Relaxed structures: P21/c Pb2O3(100) on Pbam PbZrO3(100)

2 cells of Pb2O3(100) on 1 of PbZrO3(100), with [001] along [001]; the film is strained by +4.7% and +4.3% in the plane and −3.6% along its normal. The learned potential PET-MAD placed the film on the substrate, for up to three pairs of terminations. DFT then relaxed up to 6 Å on each side of the interface, with the rest of the substrate held and the rest of the film rigid, and the same atoms of each slab alone.

The interface (180 O, 92 Pb and 28 Zr atoms), relaxed in r2SCAN+rVV10:
300
Lattice="8.193 0 0 0 11.8044 0 0 0 61.44" pbc="T T F"
O 0.012 1.425 6.731
O 4.096 1.377 6.794
Zr 2.069 1.296 7.346
Zr 6.126 1.264 7.334
Pb 8.155 4.048 7.489
Pb 4.178 4.566 7.549
Pb 8.129 7.485 8.195
O 6.296 2.93 8.312
O 1.898 2.95 8.358
O 2.515 5.718 8.532
O 5.843 5.673 8.511
O 2.061 11.709 8.622
O 6.102 11.785 8.709
O 6.601 8.797 8.815
O 1.728 8.575 9.04
O 0.02 4.567 9.709
Pb 3.655 7.378 9.682
O 4.118 3.993 9.929
Zr 6.157 10.19 10.095
Zr 1.995 10.26 10.115
Zr 2.071 4.438 10.155
Zr 6.132 4.52 10.182
O 4.073 9.98 10.269
Pb 8.167 1.464 10.43
Pb 4.146 1.39 10.471
O 8.188 10.736 10.541
O 6.383 2.796 11.375
O 1.809 2.853 11.427
O 2.296 5.982 11.469
O 2.432 0.032 11.585
O 5.747 0.02 11.601
O 5.976 5.851 11.641
O 6.354 9.026 11.843
O 1.865 9.049 11.877
O 0 1.11 12.768
Pb 0 10.284 12.823
Pb 4.096 10.354 12.781
O 4.096 1.858 12.911
Zr 2.051 7.371 13.012
Zr 6.142 7.371 13.012
Zr 2.051 1.469 13.112
Zr 6.142 1.469 13.112
O 4.096 7.76 13.214
Pb 0 4.382 13.301
Pb 4.096 4.452 13.344
O 0 7.013 13.356
O 1.786 3.086 14.351
O 6.407 3.086 14.351
O 2.232 0 14.532
O 5.961 0 14.532
O 2.439 5.902 14.532
O 5.754 5.902 14.532
O 1.786 8.718 14.714
O 6.407 8.718 14.714
O 0 4.792 15.708
Pb 4.096 7.352 15.721
Pb 0 7.422 15.764
O 4.096 4.045 15.851
Zr 2.051 10.335 15.952
Zr 6.142 10.335 15.952
Zr 2.051 4.433 16.052
Zr 6.142 4.433 16.052
Pb 0 1.52 16.241
O 4.096 9.947 16.154
Pb 4.096 1.45 16.284
O 0 10.694 16.297
O 1.786 2.816 17.291
O 6.407 2.816 17.291
O 2.439 0 17.473
O 5.754 0 17.473
O 2.232 5.902 17.473
O 5.961 5.902 17.473
O 1.786 8.989 17.654
O 6.407 8.989 17.654
O 0 1.11 18.648
Pb 0 10.284 18.704
Pb 4.096 10.354 18.661
O 4.096 1.858 18.791
Zr 2.051 7.371 18.893
Zr 6.142 7.371 18.893
Zr 2.051 1.469 18.993
Zr 6.142 1.469 18.993
O 4.096 7.76 19.094
Pb 0 4.382 19.181
Pb 4.096 4.452 19.224
O 0 7.013 19.237
O 1.786 3.086 20.231
O 6.407 3.086 20.231
O 2.232 0 20.413
O 5.961 0 20.413
O 2.439 5.902 20.413
O 5.754 5.902 20.413
O 1.786 8.718 20.595
O 6.407 8.718 20.595
O 0 4.792 21.589
Pb 0 7.422 21.644
Pb 4.096 7.352 21.602
O 4.096 4.045 21.731
Zr 2.051 10.335 21.833
Zr 6.142 10.335 21.833
Zr 2.051 4.433 21.933
Zr 6.142 4.433 21.933
O 4.096 9.947 22.035
Pb 3.964 1.434 22.226
Pb 8.157 1.498 22.191
O 0.002 10.733 22.16
O 1.873 2.75 23.111
O 6.079 6.051 23.162
O 5.78 0.068 23.354
O 2.398 11.79 23.378
O 6.459 3.05 23.482
O 2.206 5.794 23.471
O 1.799 9.025 23.521
O 6.422 9.11 23.58
O 8.15 1.127 24.501
O 4.126 7.829 24.51
Pb 0.032 10.291 24.537
Pb 4.082 10.325 24.463
Zr 6.094 7.359 24.662
O 4.064 1.744 24.763
Zr 2.159 7.408 24.778
Zr 6.082 1.447 24.97
Zr 1.962 1.499 24.959
Pb 3.573 4.36 25.043
O 0.008 7.301 25.055
Pb 7.775 4.293 25.26
O 1.761 3.208 25.921
O 5.845 5.764 26.025
O 2.742 6.112 26.309
O 6.032 11.708 26.318
O 1.955 0.108 26.464
O 6.556 2.811 26.514
O 1.915 8.75 26.469
O 5.993 8.446 26.649
Pb 0.102 7.522 27.261
Pb 4.553 6.565 27.533
Zr 5.915 10.238 27.576
Zr 1.927 10.413 27.658
O 8.051 9.802 27.878
O 3.921 10.125 27.931
Pb 6.581 2.593 28.767
O 5.773 4.546 29.428
O 1.726 11.512 29.547
Pb 2.433 1.846 29.629
O 1.727 5.689 29.606
O 6.093 10.365 29.69
Pb 2.492 7.713 29.789
Pb 6.654 8.174 29.975
O 0.44 2.988 30.604
O 4.57 1.194 30.683
O 4.553 7.051 30.748
O 0.543 8.951 30.796
Pb 1.297 4.906 31.412
Pb 5.469 5.048 31.416
Pb 1.366 10.897 31.516
Pb 5.407 11.11 31.469
O 3.454 4.011 31.698
O 7.543 6.109 31.74
O 3.477 9.973 31.8
O 7.542 0.069 31.897
O 2.041 1.163 32.087
O 2.131 7.046 32.243
O 6.202 8.953 32.226
Pb 8.121 2.093 32.504
O 6.154 3.17 32.487
Pb 4.155 2.133 32.564
Pb 0.171 7.999 32.65
Pb 4.2 7.976 32.622
O 0.842 4.024 33.29
O 4.985 5.999 33.333
O 4.967 0.2 33.37
O 0.936 9.953 33.422
O 8.014 1.388 34.526
O 3.885 2.795 34.529
O 8.014 7.291 34.526
O 3.885 8.697 34.529
Pb 3.281 5.035 34.671
Pb 7.377 5.065 34.683
Pb 3.281 10.937 34.671
Pb 7.377 10.967 34.683
Pb 1.397 2.096 36.141
Pb 5.497 2.072 36.128
Pb 1.397 7.998 36.141
Pb 5.497 7.974 36.128
O 0.796 4.339 36.282
O 4.862 5.747 36.284
O 0.796 10.241 36.282
O 4.862 11.649 36.284
O 7.819 1.096 37.433
O 3.773 3.09 37.434
O 7.819 6.998 37.433
O 3.773 8.992 37.434
Pb 4.591 5.016 38.238
Pb 0.487 5.069 38.231
Pb 4.591 10.918 38.238
Pb 0.487 10.971 38.231
O 2.546 0.181 38.37
O 6.64 4.003 38.378
O 2.546 6.083 38.37
O 6.64 9.905 38.378
O 5.233 1.055 39.138
O 1.143 3.13 39.138
O 5.233 6.957 39.138
O 1.143 9.032 39.138
Pb 3.19 2.118 39.279
Pb 7.293 2.064 39.288
Pb 3.19 8.02 39.279
Pb 7.293 7.966 39.288
O 8.153 0.134 40.088
O 4.008 4.046 40.085
O 8.153 6.036 40.088
O 4.008 9.948 40.085
O 2.921 1.388 41.234
O 6.984 2.795 41.237
O 2.921 7.291 41.234
O 6.984 8.697 41.237
Pb 6.38 5.035 41.379
Pb 2.284 5.065 41.391
Pb 6.38 10.937 41.379
Pb 2.284 10.967 41.391
Pb 0.404 2.072 42.836
Pb 4.497 2.096 42.849
Pb 0.404 7.974 42.836
Pb 4.497 7.998 42.849
O 3.895 4.339 42.989
O 7.962 5.747 42.992
O 3.895 10.241 42.989
O 7.962 11.649 42.992
O 2.725 1.096 44.141
O 6.872 3.09 44.142
O 2.725 6.998 44.141
O 6.872 8.992 44.142
Pb 7.69 5.016 44.946
Pb 3.586 5.069 44.939
Pb 7.69 10.918 44.946
Pb 3.586 10.971 44.939
O 5.646 0.181 45.078
O 1.546 4.003 45.086
O 5.646 6.083 45.078
O 1.546 9.905 45.086
O 0.14 1.055 45.846
O 4.242 3.13 45.846
O 0.14 6.957 45.846
O 4.242 9.032 45.846
Pb 2.199 2.064 45.996
Pb 6.29 2.118 45.987
Pb 2.199 7.966 45.996
Pb 6.29 8.02 45.987
O 3.059 0.134 46.795
O 7.107 4.046 46.792
O 3.059 6.036 46.795
O 7.107 9.948 46.792
O 6.02 1.388 47.942
O 1.89 2.795 47.945
O 6.02 7.291 47.942
O 1.89 8.697 47.945
Pb 1.286 5.035 48.087
Pb 5.383 5.065 48.098
Pb 1.286 10.937 48.087
Pb 5.383 10.967 48.098
Pb 3.503 2.072 49.544
Pb 3.503 7.974 49.544
Pb 7.596 2.096 49.557
Pb 7.596 7.998 49.557
O 6.994 4.339 49.697
O 2.868 5.747 49.699
O 6.994 10.241 49.697
O 2.868 11.649 49.699
O 5.924 1.037 50.898
O 1.841 3.128 50.9
O 5.924 6.939 50.898
O 1.841 9.031 50.9
Pb 6.771 4.995 51.664
Pb 2.67 5.074 51.664
Pb 6.771 10.898 51.664
Pb 2.67 10.976 51.664
O 0.616 0.062 52.092
O 4.712 4.11 52.093
O 0.616 5.964 52.092
O 4.712 10.013 52.093
O 3.369 1.13 52.375
O 7.465 3.034 52.373
O 3.369 7.032 52.375
O 7.465 8.937 52.373
Pb 5.484 1.948 52.779
Pb 1.389 2.217 52.78
Pb 5.484 7.85 52.779
Pb 1.389 8.119 52.78
O 2.243 4.172 53.572
O 6.348 5.896 53.572
O 2.243 10.075 53.572
O 6.348 11.798 53.572
O 1.077 1.502 54.648
O 5.175 2.668 54.645
Pb 4.409 4.673 54.586
Pb 0.31 5.399 54.595
O 1.077 7.404 54.648
O 5.175 8.57 54.645
Pb 4.409 10.576 54.586
Pb 0.31 11.301 54.595

The strained slab of P21/c Pb2O3(100) alone (96 O and 64 Pb atoms), relaxed in r2SCAN+rVV10:
160
Lattice="8.193 0 0 0 11.8044 0 0 0 38.4" pbc="T T F"
Pb 6.495 2.433 6.633
O 5.733 4.401 6.848
O 1.611 5.641 6.793
O 5.721 10.397 6.802
O 1.647 11.605 6.802
Pb 2.353 1.829 6.947
Pb 2.376 7.659 6.893
Pb 6.465 8.377 6.882
O 0.289 2.977 7.841
O 4.731 1.355 7.873
O 4.553 7.13 7.878
O 0.437 8.925 7.87
Pb 1.284 4.945 8.653
Pb 5.429 5.177 8.696
Pb 1.309 10.863 8.651
Pb 5.411 11.131 8.655
O 7.52 0.145 9.05
O 3.417 4.142 9.046
O 7.52 6.058 9.031
O 3.427 10.032 9.045
O 2.095 1.279 9.267
O 2.066 7.118 9.31
O 6.17 8.957 9.339
O 6.147 3.204 9.703
Pb 8.127 2.123 9.765
Pb 4.151 2.197 9.773
Pb 0.021 8.011 9.767
Pb 4.124 8.061 9.764
O 4.946 0.225 10.531
O 0.848 4.035 10.516
O 0.853 9.961 10.537
O 4.952 6.138 10.559
O 8.003 1.42 11.722
O 3.873 2.826 11.725
O 8.003 7.322 11.722
O 3.873 8.729 11.725
Pb 3.27 5.066 11.867
Pb 7.366 5.096 11.879
Pb 3.27 10.968 11.867
Pb 7.366 10.999 11.879
Pb 1.386 2.127 13.337
Pb 5.486 2.104 13.324
Pb 1.386 8.029 13.337
Pb 5.486 8.006 13.324
O 0.784 4.37 13.477
O 4.851 5.779 13.479
O 0.784 10.272 13.477
O 4.851 11.681 13.479
O 7.807 1.127 14.629
O 3.761 3.122 14.63
O 7.807 7.029 14.629
O 3.761 9.024 14.63
Pb 4.58 5.048 15.433
Pb 0.476 5.1 15.427
Pb 4.58 10.95 15.433
Pb 0.476 11.002 15.427
O 2.535 0.213 15.566
O 6.629 4.034 15.574
O 2.535 6.115 15.566
O 6.629 9.936 15.574
O 5.222 1.086 16.334
O 1.131 3.162 16.334
O 5.222 6.989 16.334
O 1.131 9.064 16.334
Pb 3.179 2.149 16.475
Pb 7.282 2.095 16.484
Pb 7.282 7.998 16.484
Pb 3.179 8.052 16.475
O 8.142 0.165 17.283
O 3.997 4.077 17.28
O 8.142 6.067 17.283
O 3.997 9.98 17.28
O 2.909 1.42 18.43
O 6.973 2.826 18.433
O 2.909 7.322 18.43
O 6.973 8.729 18.433
Pb 2.272 5.096 18.586
Pb 6.369 5.066 18.575
Pb 2.272 10.999 18.586
Pb 6.369 10.968 18.575
Pb 0.393 2.104 20.032
Pb 4.486 2.127 20.045
Pb 0.393 8.006 20.032
Pb 4.486 8.029 20.045
O 3.884 4.37 20.185
O 7.95 5.779 20.187
O 3.884 10.272 20.185
O 7.95 11.681 20.187
O 2.714 1.127 21.337
O 6.861 3.122 21.337
O 2.714 7.029 21.337
O 6.861 9.024 21.337
Pb 7.679 5.048 22.141
Pb 3.575 5.1 22.135
Pb 7.679 10.95 22.141
Pb 3.575 11.002 22.135
O 5.634 0.213 22.274
O 1.535 4.034 22.282
O 5.634 6.115 22.274
O 1.535 9.936 22.282
O 0.128 1.086 23.041
O 4.231 3.162 23.042
O 0.128 6.989 23.041
O 4.231 9.064 23.042
Pb 2.188 2.095 23.192
Pb 6.279 2.149 23.182
Pb 2.188 7.998 23.192
Pb 6.279 8.052 23.182
O 3.048 0.165 23.991
O 7.096 4.077 23.988
O 3.048 6.067 23.991
O 7.096 9.98 23.988
O 6.009 1.42 25.138
O 1.879 2.826 25.14
O 6.009 7.322 25.138
O 1.879 8.729 25.14
Pb 1.275 5.066 25.283
Pb 5.372 5.096 25.294
Pb 1.275 10.968 25.283
Pb 5.372 10.999 25.294
Pb 3.492 2.104 26.739
Pb 3.492 8.006 26.739
Pb 7.585 2.127 26.753
Pb 7.585 8.029 26.753
O 6.983 4.37 26.893
O 2.857 5.779 26.895
O 6.983 10.272 26.893
O 2.857 11.681 26.895
O 5.913 1.068 28.094
O 1.83 3.16 28.095
O 5.913 6.97 28.094
O 1.83 9.062 28.095
Pb 6.759 5.027 28.859
Pb 2.659 5.105 28.859
Pb 6.759 10.929 28.859
Pb 2.659 11.007 28.859
O 0.604 0.093 29.288
O 4.701 4.142 29.289
O 0.604 5.996 29.288
O 4.701 10.044 29.289
O 3.358 1.162 29.571
O 7.454 3.066 29.569
O 3.358 7.064 29.571
O 7.454 8.968 29.569
Pb 5.473 1.979 29.975
Pb 1.378 2.248 29.976
Pb 5.473 7.881 29.975
Pb 1.378 8.15 29.976
O 6.336 0.025 30.768
O 2.232 4.204 30.767
O 6.336 5.927 30.768
O 2.232 10.106 30.767
O 1.066 1.533 31.843
O 5.164 2.699 31.841
Pb 4.397 4.705 31.782
Pb 0.298 5.43 31.791
O 1.066 7.435 31.843
O 5.164 8.601 31.841
Pb 4.397 10.607 31.782
Pb 0.298 11.333 31.791

The interface (180 O, 92 Pb and 28 Zr atoms), relaxed in r2SCAN+rVV10:
300
Lattice="8.193 0 0 0 11.8044 0 0 0 61.44" pbc="T T F"
O 0.007 1.377 6.678
O 4.104 1.502 6.733
Zr 2.041 1.475 7.271
Zr 6.163 1.473 7.271
Pb 8.182 10.057 7.355
Pb 4.089 4.586 7.545
O 2.058 3.02 8.382
O 6.141 3.011 8.391
O 6.246 11.742 8.467
O 1.964 11.758 8.483
O 2.587 5.87 8.674
O 5.597 5.867 8.674
O 1.409 8.964 8.657
O 6.775 8.955 8.658
Pb 4.096 7.162 9.822
Pb 8.192 7.52 9.757
O 4.095 3.99 10.021
O 8.192 4.584 10.016
Zr 2.071 10.354 10.031
Zr 6.12 10.352 10.033
Zr 1.996 4.463 10.059
Zr 6.194 4.461 10.058
O 4.096 9.983 10.151
Pb 8.191 1.55 10.3
Pb 4.093 1.709 10.369
O 0 10.818 10.443
O 1.896 2.721 11.288
O 6.296 2.724 11.292
O 2.292 5.879 11.543
O 5.897 5.881 11.542
O 1.703 8.872 11.56
O 6.491 8.872 11.558
O 2.407 11.7 11.605
O 5.786 11.702 11.6
O 0 1.11 12.679
Pb 0 10.284 12.735
Pb 4.096 10.354 12.692
O 4.096 1.858 12.822
Zr 2.051 7.371 12.924
Zr 6.142 7.371 12.924
Zr 2.051 1.469 13.024
Zr 6.142 1.469 13.024
O 4.096 7.76 13.125
Pb 0 4.382 13.212
Pb 4.096 4.452 13.255
O 0 7.013 13.268
O 1.786 3.086 14.262
O 6.407 3.086 14.262
O 2.232 0 14.444
O 5.961 0 14.444
O 2.439 5.902 14.444
O 5.754 5.902 14.444
O 1.786 8.718 14.625
O 6.407 8.718 14.625
O 0 4.792 15.62
Pb 4.096 7.352 15.632
Pb 0 7.422 15.675
O 4.096 4.045 15.762
Zr 2.051 10.335 15.864
Zr 6.142 10.335 15.864
Zr 2.051 4.433 15.964
Zr 6.142 4.433 15.964
O 4.096 9.947 16.066
Pb 0 1.52 16.153
Pb 4.096 1.45 16.195
O 0 10.694 16.208
O 1.786 2.816 17.202
O 6.407 2.816 17.202
O 2.439 0 17.384
O 5.754 0 17.384
O 2.232 5.902 17.384
O 5.961 5.902 17.384
O 1.786 8.989 17.566
O 6.407 8.989 17.566
O 0 1.11 18.56
Pb 0 10.284 18.615
Pb 4.096 10.354 18.573
O 4.096 1.858 18.703
Zr 2.051 7.371 18.804
Zr 6.142 7.371 18.804
Zr 2.051 1.469 18.904
Zr 6.142 1.469 18.904
O 4.096 7.76 19.006
Pb 0 4.382 19.093
Pb 4.096 4.452 19.136
O 0 7.013 19.148
O 1.786 3.086 20.143
O 6.407 3.086 20.143
O 2.232 0 20.324
O 5.961 0 20.324
O 2.439 5.902 20.324
O 5.754 5.902 20.324
O 1.786 8.718 20.506
O 6.407 8.718 20.506
O 0 4.792 21.5
Pb 4.096 7.352 21.513
O 4.096 4.045 21.643
Pb 0 7.422 21.556
Zr 2.051 10.335 21.744
Zr 6.142 10.335 21.744
Zr 2.051 4.433 21.844
Zr 6.142 4.433 21.844
O 4.096 9.947 21.946
Pb 4.123 1.371 22.029
Pb 8.187 1.454 22.098
O 8.19 10.597 22.102
O 5.841 0.124 23.146
O 2.402 0.101 23.155
O 1.666 2.913 23.187
O 6.545 2.955 23.234
O 5.832 5.938 23.21
O 2.32 5.907 23.268
O 1.904 9.077 23.496
O 6.234 9.089 23.53
O 0.022 0.964 24.381
Pb 4.095 10.152 24.413
Pb 8.156 10.271 24.511
O 4.12 1.82 24.59
O 8.15 7.123 24.672
Zr 6.174 7.315 24.693
Zr 1.938 7.365 24.716
Zr 2.118 1.395 24.762
Zr 6.134 1.424 24.804
Pb 8.174 4.246 24.763
O 4.057 7.866 24.882
Pb 3.955 4.605 24.989
O 1.616 3.017 25.95
O 6.899 2.813 26.107
O 5.57 5.91 26.101
O 2.539 5.994 26.135
O 6.013 11.723 26.159
O 1.904 0.151 26.4
O 1.734 8.785 26.383
O 6.222 8.641 26.464
Pb 4.117 7.3 27.11
Pb 0.333 2.057 27.393
Zr 5.949 10.247 27.48
Zr 1.851 10.251 27.589
O 3.91 10.241 27.69
O 8.009 10.832 28.03
Pb 6.65 6.339 29.358
O 1.832 9.084 29.554
Pb 7.029 0.401 29.68
O 1.775 3.123 29.668
O 5.905 4.38 29.703
O 5.996 10.205 29.663
Pb 2.743 1.162 29.759
Pb 2.429 6.91 29.833
O 0.406 5.793 30.721
O 4.883 7.484 30.746
O 4.691 1.728 30.811
O 0.73 11.661 30.796
Pb 1.442 3.826 31.548
Pb 5.569 9.501 31.538
Pb 1.502 9.706 31.53
Pb 5.598 3.642 31.568
O 7.684 2.717 31.909
O 3.56 4.719 31.865
O 7.679 8.667 31.854
O 3.596 10.583 31.856
O 2.191 7.611 32.122
O 2.23 1.724 32.276
O 6.331 11.533 32.382
O 6.283 5.586 32.631
Pb 4.315 6.625 32.641
Pb 0.035 6.678 32.63
Pb 0.217 0.775 32.677
Pb 4.334 0.752 32.659
O 5.118 2.707 33.447
O 0.988 4.787 33.39
O 5.085 8.575 33.417
O 1.023 10.624 33.429
O 4.006 0.088 34.598
O 8.136 1.495 34.595
O 4.006 5.99 34.598
O 8.136 7.397 34.595
Pb 3.402 3.751 34.74
Pb 3.402 9.653 34.74
Pb 7.499 3.721 34.751
Pb 7.499 9.623 34.751
Pb 1.519 0.788 36.21
Pb 5.619 0.811 36.197
Pb 1.519 6.69 36.21
Pb 5.619 6.713 36.197
O 4.984 3.038 36.352
O 0.917 4.447 36.35
O 4.984 8.941 36.352
O 0.917 10.349 36.35
O 7.94 1.788 37.502
O 3.894 5.696 37.502
O 7.94 7.69 37.502
O 3.894 11.598 37.502
Pb 0.608 3.717 38.3
Pb 4.713 3.769 38.306
Pb 0.608 9.619 38.3
Pb 4.713 9.672 38.306
O 2.668 2.702 38.439
O 6.761 4.783 38.447
O 2.668 8.604 38.439
O 6.761 10.685 38.447
O 5.355 1.828 39.206
O 1.264 5.655 39.207
O 5.355 7.731 39.206
O 1.264 11.558 39.207
Pb 3.312 0.765 39.347
Pb 3.312 6.668 39.347
Pb 7.414 0.819 39.357
Pb 7.414 6.722 39.357
O 0.081 2.749 40.156
O 4.129 4.739 40.153
O 0.081 8.652 40.156
O 4.129 10.642 40.153
O 7.105 0.088 41.306
O 3.042 1.495 41.303
O 7.105 5.99 41.306
O 3.042 7.397 41.303
Pb 6.502 3.751 41.448
Pb 6.502 9.653 41.448
Pb 2.405 3.721 41.459
Pb 2.405 9.623 41.459
Pb 0.525 0.811 42.904
Pb 4.618 0.788 42.918
Pb 0.525 6.713 42.904
Pb 4.618 6.69 42.918
O 8.083 3.038 43.06
O 4.016 4.447 43.058
O 8.083 8.941 43.06
O 4.016 10.349 43.058
O 2.846 1.788 44.21
O 6.993 5.696 44.21
O 2.846 7.69 44.21
O 6.993 11.598 44.21
Pb 3.708 3.717 45.008
Pb 7.812 3.769 45.014
Pb 3.708 9.619 45.008
Pb 7.812 9.672 45.014
O 5.767 2.702 45.147
O 5.767 8.604 45.147
O 1.668 4.783 45.155
O 1.668 10.685 45.155
O 0.261 1.828 45.914
O 4.363 5.655 45.915
O 0.261 7.731 45.914
O 4.363 11.558 45.915
Pb 2.321 0.819 46.065
Pb 6.411 0.765 46.055
Pb 2.321 6.722 46.065
Pb 6.411 6.668 46.055
O 3.18 2.749 46.864
O 7.229 4.739 46.861
O 3.18 8.652 46.864
O 7.229 10.642 46.861
O 2.012 0.088 48.013
O 6.141 1.495 48.011
O 2.012 5.99 48.013
O 6.141 7.397 48.011
Pb 5.504 3.721 48.167
Pb 1.408 3.751 48.156
Pb 5.504 9.623 48.167
Pb 1.408 9.653 48.156
Pb 3.625 0.811 49.612
Pb 7.718 0.788 49.625
Pb 3.625 6.713 49.612
Pb 7.718 6.69 49.625
O 2.989 3.038 49.768
O 7.116 4.447 49.766
O 2.989 8.941 49.768
O 7.116 10.349 49.766
O 6.045 1.847 50.967
O 1.963 5.657 50.968
O 6.045 7.749 50.967
O 1.963 11.559 50.968
Pb 2.791 3.712 51.732
Pb 6.892 3.79 51.732
Pb 2.791 9.614 51.732
Pb 6.892 9.693 51.732
O 0.737 2.821 52.16
O 4.833 4.675 52.162
O 0.737 8.723 52.16
O 4.833 10.577 52.162
O 3.49 1.753 52.444
O 7.587 5.751 52.442
O 3.49 7.655 52.444
O 7.587 11.653 52.442
Pb 1.51 0.667 52.848
Pb 5.605 0.936 52.848
Pb 1.51 6.569 52.848
Pb 5.605 6.838 52.848
O 6.469 2.89 53.641
O 2.365 4.613 53.64
O 6.469 8.792 53.641
O 2.365 10.515 53.64
O 5.296 0.216 54.714
O 1.199 1.382 54.716
Pb 0.431 3.386 54.664
Pb 4.53 4.112 54.655
O 5.296 6.118 54.714
O 1.199 7.284 54.716
Pb 0.431 9.289 54.664
Pb 4.53 10.014 54.655
